Relaxed surfaces of Ti5V4C6 (P21/m)

Miller indices refer to the conventional cell with roughly a = 5.1 Å, b = 8.9 Å, c = 7.3 Å, beta = 90.0°. A slab's termination, or an adsorbate's site, needn't be the most stable one. Unless it was free, the lattice is the bulk crystal's, which may come from another functional.

A (100) slab (36 C, 30 Ti and 24 V atoms), relaxed in r2SCAN:
90
Lattice="7.382 0 0 0 9.072 0 0 0 28.8358" pbc="T T F"
Ti 5.117 5.277 7.371
Ti 5.117 8.331 7.371
V 5.076 2.268 7.549
C 3.888 6.804 7.91
C 3.9 0.791 7.955
C 3.9 3.745 7.955
V 0.015 0.768 8.323
V 0.015 3.768 8.323
V 0.044 6.804 8.33
Ti 2.611 2.268 8.902
Ti 2.618 5.294 8.864
Ti 2.618 8.314 8.864
C 6.367 5.293 9.038
C 6.367 8.315 9.038
C 6.347 2.268 9.058
C 1.277 0.755 9.754
C 1.277 3.781 9.754
C 1.317 6.804 9.777
Ti 5.046 6.804 9.805
Ti 5.04 0.75 9.869
Ti 5.04 3.786 9.869
C 3.756 5.316 10.607
C 3.756 8.292 10.607
V 0.211 2.268 10.656
C 3.781 2.268 10.666
V 0.258 5.302 10.661
V 0.258 8.306 10.661
V 2.643 6.804 11.324
Ti 2.557 0.75 11.384
Ti 2.557 3.786 11.384
Ti 4.833 5.286 12.397
Ti 4.833 8.322 12.397
V 4.745 2.268 12.454
C 3.586 6.804 13.103
C 3.618 0.779 13.16
V 7.135 0.759 13.2
C 3.618 3.757 13.16
V 7.135 3.777 13.2
V 7.181 6.804 13.225
Ti 2.33 5.294 13.947
Ti 2.33 8.314 13.947
Ti 2.334 2.268 13.999
C 6.082 2.268 14.017
C 6.124 5.295 14.063
C 6.124 8.313 14.063
C 0.996 0.759 14.773
C 0.996 3.777 14.773
C 1.038 6.804 14.819
Ti 4.786 6.804 14.837
Ti 4.79 0.758 14.889
Ti 4.79 3.778 14.889
V 7.321 2.268 15.611
V 7.367 5.295 15.636
V 7.367 8.313 15.636
C 3.534 2.268 15.733
C 3.502 5.315 15.675
C 3.502 8.293 15.675
Ti 2.287 0.75 16.439
Ti 2.287 3.786 16.439
V 2.375 6.804 16.382
V 4.477 2.268 17.512
Ti 4.563 5.286 17.452
Ti 4.563 8.322 17.452
C 3.364 0.78 18.228
V 6.862 0.766 18.174
C 3.364 3.756 18.228
V 6.862 3.77 18.174
C 3.339 6.804 18.17
V 6.909 6.804 18.18
Ti 2.074 2.268 19.031
Ti 2.08 5.286 18.967
Ti 2.08 8.322 18.967
C 5.803 2.268 19.059
C 5.843 5.291 19.081
C 5.843 8.317 19.081
C 0.753 0.757 19.797
C 0.753 3.779 19.797
C 0.773 6.804 19.777
Ti 4.509 6.804 19.933
Ti 4.503 0.758 19.972
Ti 4.503 3.778 19.972
V 7.076 2.268 20.505
V 7.105 5.304 20.513
V 7.105 8.304 20.513
C 3.232 2.268 20.926
C 3.22 5.327 20.881
C 3.22 8.281 20.881
V 2.044 6.804 21.287
Ti 2.003 0.741 21.465
Ti 2.003 3.795 21.465

A (101) slab (36 C, 30 Ti and 24 V atoms), relaxed in r2SCAN:
90
Lattice="9.1625 0 0 0 9.072 0 0 0 25.0076" pbc="T T F"
Ti 5.496 0.751 7.347
C 6.844 2.268 7.317
Ti 5.496 3.785 7.347
C 6.851 5.319 7.272
C 6.851 8.289 7.272
C 0.728 2.268 7.417
C 0.75 5.293 7.438
V 5.627 6.804 7.441
C 0.75 8.315 7.438
V 1.964 0.76 7.547
V 1.964 3.776 7.547
Ti 8.359 0.763 7.645
Ti 8.359 3.773 7.645
V 1.994 6.804 7.586
Ti 8.392 6.804 7.57
C 2.202 0.756 9.429
C 5.326 0.776 9.377
Ti 3.775 2.268 9.437
C 2.202 3.78 9.429
C 5.326 3.76 9.377
Ti 3.797 5.289 9.411
C 5.33 6.804 9.356
Ti 3.797 8.319 9.411
V 6.674 2.268 9.451
Ti 6.775 5.282 9.462
C 2.22 6.804 9.486
Ti 6.775 8.326 9.462
V 0.828 2.268 9.559
V 0.859 5.298 9.585
V 0.859 8.31 9.585
V 8.24 0.757 11.422
V 8.24 3.779 11.422
Ti 2.397 0.752 11.472
Ti 5.355 0.759 11.5
C 3.84 2.268 11.535
C 6.91 2.268 11.495
Ti 2.397 3.784 11.472
Ti 5.355 3.777 11.5
C 3.842 5.313 11.476
V 2.501 6.804 11.471
Ti 5.385 6.804 11.476
V 8.266 6.804 11.48
C 3.842 8.295 11.476
C 6.921 5.295 11.569
C 6.921 8.313 11.569
C 8.4 0.759 13.438
C 8.4 3.777 13.438
C 2.316 0.777 13.532
Ti 0.774 2.268 13.532
V 3.658 2.268 13.537
V 7.055 2.268 13.528
C 2.316 3.759 13.532
Ti 0.804 5.295 13.508
Ti 3.761 5.288 13.535
C 2.318 6.804 13.473
C 8.411 6.804 13.513
Ti 0.804 8.313 13.508
Ti 3.761 8.32 13.535
V 7.081 5.293 13.585
V 7.081 8.315 13.585
V 5.299 0.762 15.423
V 5.299 3.774 15.423
V 5.331 6.804 15.449
Ti 8.546 0.746 15.545
C 3.939 2.268 15.522
Ti 8.546 3.79 15.545
Ti 2.361 0.753 15.597
Ti 2.361 3.783 15.597
C 0.833 5.312 15.631
C 3.957 5.292 15.578
Ti 2.384 6.804 15.571
V 8.647 6.804 15.556
C 0.833 8.296 15.631
C 3.957 8.316 15.578
C 0.828 2.268 15.652
V 4.165 2.268 17.422
Ti 6.929 2.268 17.438
Ti 6.962 5.299 17.362
Ti 6.962 8.309 17.362
V 4.194 5.296 17.461
V 4.194 8.312 17.461
C 5.409 0.757 17.57
V 0.532 2.268 17.566
C 5.409 3.779 17.57
C 5.431 6.804 17.591
C 8.47 0.783 17.735
C 8.47 3.753 17.735
Ti 0.663 5.287 17.661
C 8.477 6.804 17.691
Ti 0.663 8.321 17.661
